Relaxed structures from a DFT study of Me2S2 adsorbed on hydroxylated α-Al2O3(0001), with 15.3 bridging OH per nm²

They can include metastable forms and reference structures, such as a clean host or a free molecule. Learned potentials proposed many of the starting structures, and made any amorphous part.

The free adsorbate (C2H6S2), relaxed in r2SCAN+rVV10:
10
C2H6S2
C 1.857 -0.043 -0.283
S 0.913 0.321 1.222
S -0.748 1.26 0.532
C -1.872 -0.103 0.121
H 2.788 -0.505 0.049
H 2.079 0.875 -0.824
H 1.322 -0.742 -0.923
H -1.476 -0.707 -0.693
H -2.057 -0.719 0.998
H -2.805 0.363 -0.2

A slab (Al49C2H27O84S2), relaxed in r2SCAN+rVV10 with the first 35 atoms held:
164
Lattice="12.5758 0 0 -6.2879 10.891 0 0 0 28" pbc="T T F"
Al 0.001 0 5
Al 8.085 1.556 5
Al 3.594 3.112 5
Al -0.897 4.668 5
Al 7.187 6.224 5
Al 2.696 7.78 5
Al -1.796 9.335 5
O 11.002 0.59 5.137
O 1.299 1.069 5.137
O 3.871 1.453 5.137
O 6.511 2.146 5.137
O 9.383 2.625 5.137
O -0.621 3.009 5.137
O 2.019 3.702 5.137
O 4.892 4.181 5.137
O 7.464 4.565 5.137
O -2.472 5.258 5.137
O 0.401 5.737 5.137
O 2.972 6.121 5.137
O 5.612 6.814 5.137
O -4.091 7.293 5.137
O -1.519 7.677 5.137
O 1.121 8.369 5.137
O 3.994 8.848 5.137
O 6.565 9.233 5.137
O -3.37 9.925 5.137
O -0.498 10.404 5.137
O 2.074 10.789 5.137
Al 5.391 1.038 6.002
Al 0.899 2.594 6.002
Al 8.984 4.149 6.002
Al 4.492 5.705 6.002
Al 0.001 7.261 6.002
Al -4.49 8.817 6.002
Al 3.594 10.373 6.002
Al 2.696 0.519 6.281
Al 10.78 2.075 6.281
Al 6.289 3.631 6.281
Al 1.797 5.187 6.281
Al -2.694 6.743 6.281
Al 5.39 8.299 6.281
Al 0.899 9.854 6.28
O 4.275 0.066 7.281
O 6.788 0.559 7.278
O 9.598 0.933 7.279
O -0.216 1.622 7.28
O 2.298 2.115 7.279
O 5.106 2.489 7.279
O 7.869 3.177 7.281
O 10.382 3.671 7.279
O 0.615 4.045 7.28
O 3.377 4.733 7.281
O 5.891 5.227 7.279
O 8.7 5.601 7.279
O -1.114 6.288 7.281
O 1.399 6.782 7.278
O 4.208 7.155 7.279
O 6.969 7.844 7.282
O -3.093 8.338 7.278
O -0.284 8.712 7.278
O 2.478 9.401 7.278
O 4.993 9.895 7.277
O -4.775 10.268 7.28
Al 2.696 7.78 8.149
Al 0.001 0 8.151
Al 8.086 1.554 8.15
Al 3.595 3.111 8.151
Al -0.896 4.666 8.152
Al 7.188 6.221 8.151
Al -1.795 9.333 8.151
Al 5.388 1.038 8.611
Al 0.896 2.595 8.612
Al 8.982 4.149 8.611
Al 4.488 5.707 8.612
Al -0.002 7.261 8.611
Al -4.495 8.818 8.612
Al 3.591 10.374 8.611
O 8.36 0.122 9.462
O 11.187 0.48 9.467
O 1.112 0.966 9.466
O 3.869 1.678 9.463
O 6.695 2.034 9.466
O 9.197 2.52 9.467
O -0.622 3.231 9.466
O 2.203 3.59 9.471
O 4.705 4.077 9.466
O 7.463 4.789 9.462
O -2.288 5.145 9.468
O 0.214 5.631 9.467
O 2.97 6.343 9.465
O 5.793 6.7 9.475
O 8.298 7.188 9.468
O -1.522 7.9 9.463
O 1.303 8.257 9.464
O 3.805 8.742 9.458
O 6.562 9.455 9.466
O -3.187 9.812 9.468
O -0.685 10.3 9.466
Al 2.698 0.519 10.383
Al 10.781 2.071 10.389
Al 6.29 3.629 10.381
Al 1.797 5.186 10.39
Al -2.692 6.741 10.385
Al 5.384 8.296 10.392
Al 0.899 9.852 10.385
Al 12.555 0.016 10.723
Al 8.062 1.575 10.722
Al 3.573 3.135 10.724
Al -0.919 4.686 10.723
Al 7.166 6.245 10.722
Al 2.671 7.799 10.717
Al -1.819 9.356 10.723
O 6.936 0.444 11.609
H 4.826 0.598 11.648
O 9.602 1.101 11.57
O -0.421 1.535 11.636
O 2.45 2 11.614
O 5.115 2.656 11.565
O 7.663 3.098 11.627
O -2.044 3.554 11.611
H 8.42 3.708 11.644
O 0.622 4.21 11.571
O 3.174 4.657 11.633
O 6.048 5.106 11.613
H 3.921 5.28 11.65
O 8.708 5.765 11.567
O -1.321 6.208 11.628
O 1.544 6.669 11.606
H -0.566 6.821 11.648
O 4.206 7.338 11.584
O 6.768 7.767 11.632
O -2.941 8.221 11.615
H 7.517 8.388 11.637
O -0.277 8.878 11.566
O 2.269 9.321 11.621
O 5.128 9.781 11.591
H 3.023 9.935 11.646
O -4.763 10.435 11.562
O -2.219 10.878 11.628
H 0.331 2.152 11.656
H 7.33 0.156 12.436
H 2.858 1.709 12.433
H -1.651 3.271 12.44
H 6.471 4.794 12.416
H 1.933 6.402 12.443
H -2.531 7.93 12.433
H 9.761 1.359 12.477
H 5.289 2.906 12.472
H 0.787 4.476 12.475
H 8.891 6.013 12.472
H 4.309 7.708 12.467
H -0.1 9.124 12.473
H 5.429 9.499 12.458
H -4.594 10.711 12.462
H 6.342 6.73 13.941
H 4.851 5.788 14.086
H -5.339 9.261 14.057
H 6.182 10.715 14.099
C 5.506 6.495 14.6
C 6.762 10.008 14.694
S 4.504 7.983 14.871
H -5.044 10.55 15.246
H 5.834 6.086 15.553
S 5.726 9.202 15.946

A slab (Al49C2H27O84S2), relaxed in r2SCAN+rVV10 with the first 35 atoms held:
164
Lattice="12.5758 0 0 -6.2879 10.891 0 0 0 28" pbc="T T F"
Al 0.001 0 5
Al 8.085 1.556 5
Al 3.594 3.112 5
Al -0.897 4.668 5
Al 7.187 6.224 5
Al 2.696 7.78 5
Al -1.796 9.335 5
O 11.002 0.59 5.137
O 1.299 1.069 5.137
O 3.871 1.453 5.137
O 6.511 2.146 5.137
O 9.383 2.625 5.137
O -0.621 3.009 5.137
O 2.019 3.702 5.137
O 4.892 4.181 5.137
O 7.464 4.565 5.137
O -2.472 5.258 5.137
O 0.401 5.737 5.137
O 2.972 6.121 5.137
O 5.612 6.814 5.137
O -4.091 7.293 5.137
O -1.519 7.677 5.137
O 1.121 8.369 5.137
O 3.994 8.848 5.137
O 6.565 9.233 5.137
O -3.37 9.925 5.137
O -0.498 10.404 5.137
O 2.074 10.789 5.137
Al 5.391 1.038 6.002
Al 0.899 2.594 6.002
Al 8.984 4.149 6.002
Al 4.492 5.705 6.002
Al 0.001 7.261 6.002
Al -4.49 8.817 6.002
Al 3.594 10.373 6.002
Al 2.695 0.519 6.28
Al 10.78 2.075 6.281
Al 6.289 3.631 6.281
Al 1.797 5.187 6.281
Al -2.694 6.742 6.281
Al 5.39 8.299 6.281
Al 0.899 9.854 6.281
O 4.275 0.066 7.28
O 6.789 0.559 7.278
O 9.598 0.933 7.28
O -0.216 1.621 7.28
O 2.297 2.114 7.277
O 5.107 2.489 7.279
O 7.868 3.177 7.281
O 10.382 3.671 7.278
O 0.614 4.044 7.278
O 3.377 4.733 7.28
O 5.891 5.227 7.278
O 8.699 5.601 7.279
O -1.115 6.289 7.28
O 1.399 6.783 7.279
O 4.208 7.157 7.28
O 6.97 7.845 7.281
O -3.092 8.339 7.279
O -0.283 8.713 7.279
O 2.479 9.401 7.281
O 4.992 9.894 7.279
O -4.775 10.268 7.279
Al 3.593 3.11 8.15
Al -1.795 9.335 8.149
Al 0.001 -0.001 8.151
Al 8.086 1.554 8.151
Al -0.897 4.667 8.152
Al 7.188 6.222 8.151
Al 2.696 7.778 8.153
Al 5.387 1.039 8.611
Al 0.895 2.594 8.612
Al 8.982 4.15 8.612
Al 4.488 5.706 8.611
Al -0.002 7.261 8.611
Al -4.494 8.818 8.611
Al 3.591 10.373 8.612
O 8.361 0.119 9.466
O 11.185 0.477 9.469
O 1.112 0.964 9.466
O 3.869 1.677 9.463
O 6.695 2.033 9.469
O 9.197 2.52 9.467
O -0.624 3.231 9.462
O 2.205 3.589 9.463
O 4.708 4.077 9.466
O 7.463 4.788 9.465
O -2.289 5.145 9.469
O 0.21 5.629 9.459
O 2.969 6.344 9.464
O 5.797 6.699 9.469
O 8.298 7.188 9.466
O -1.52 7.901 9.464
O 1.303 8.259 9.469
O 3.805 8.744 9.469
O 6.564 9.456 9.464
O -3.188 9.815 9.467
O -0.684 10.301 9.466
Al 2.695 0.52 10.389
Al 10.781 2.074 10.389
Al 6.291 3.629 10.385
Al 1.793 5.182 10.386
Al -2.693 6.741 10.385
Al 5.391 8.297 10.384
Al 0.899 9.851 10.388
Al 12.553 0.022 10.723
Al 8.064 1.575 10.722
Al 3.573 3.132 10.719
Al -0.916 4.685 10.725
Al 7.165 6.244 10.723
Al 2.672 7.793 10.728
Al -1.822 9.358 10.718
O 6.943 0.441 11.616
H 4.816 0.606 11.649
O 9.604 1.099 11.57
O -0.423 1.543 11.627
O 2.446 2.004 11.607
O 5.115 2.653 11.565
O 7.664 3.097 11.629
O -2.044 3.557 11.613
H 8.422 3.707 11.648
O 0.624 4.214 11.565
O 3.177 4.656 11.619
O 6.048 5.108 11.623
H 3.92 5.283 11.618
O 8.708 5.769 11.57
O -1.314 6.216 11.623
O 1.529 6.668 11.585
H -0.554 6.824 11.612
O 4.219 7.317 11.562
O 6.763 7.765 11.629
O -2.945 8.224 11.608
O -0.284 8.888 11.576
O 2.272 9.314 11.639
O 5.141 9.777 11.611
O -4.77 10.437 11.569
O -2.221 10.878 11.629
H 0.327 2.161 11.652
H 7.516 8.38 11.65
H 3.027 9.927 11.656
H 7.355 0.158 12.435
H 2.825 1.729 12.445
H -1.647 3.277 12.441
H 6.48 4.802 12.425
H -2.547 7.943 12.435
H 5.541 9.493 12.436
H 9.774 1.363 12.474
H 5.287 2.904 12.472
H 0.819 4.455 12.475
H 8.871 6.032 12.475
H 1.791 6.368 12.461
H 4.398 7.575 12.465
H -0.149 9.208 12.468
H -4.605 10.699 12.475
H 4.052 5.575 13.937
H -0.56 6.962 13.856
H 0.787 8.067 14.26
H 3.216 7.09 14.357
S 1.857 5.116 14.677
C 3.406 6.063 14.669
C -0.024 7.46 14.664
H -0.705 8.096 15.233
H 3.86 6.049 15.658
S 0.619 6.237 15.841
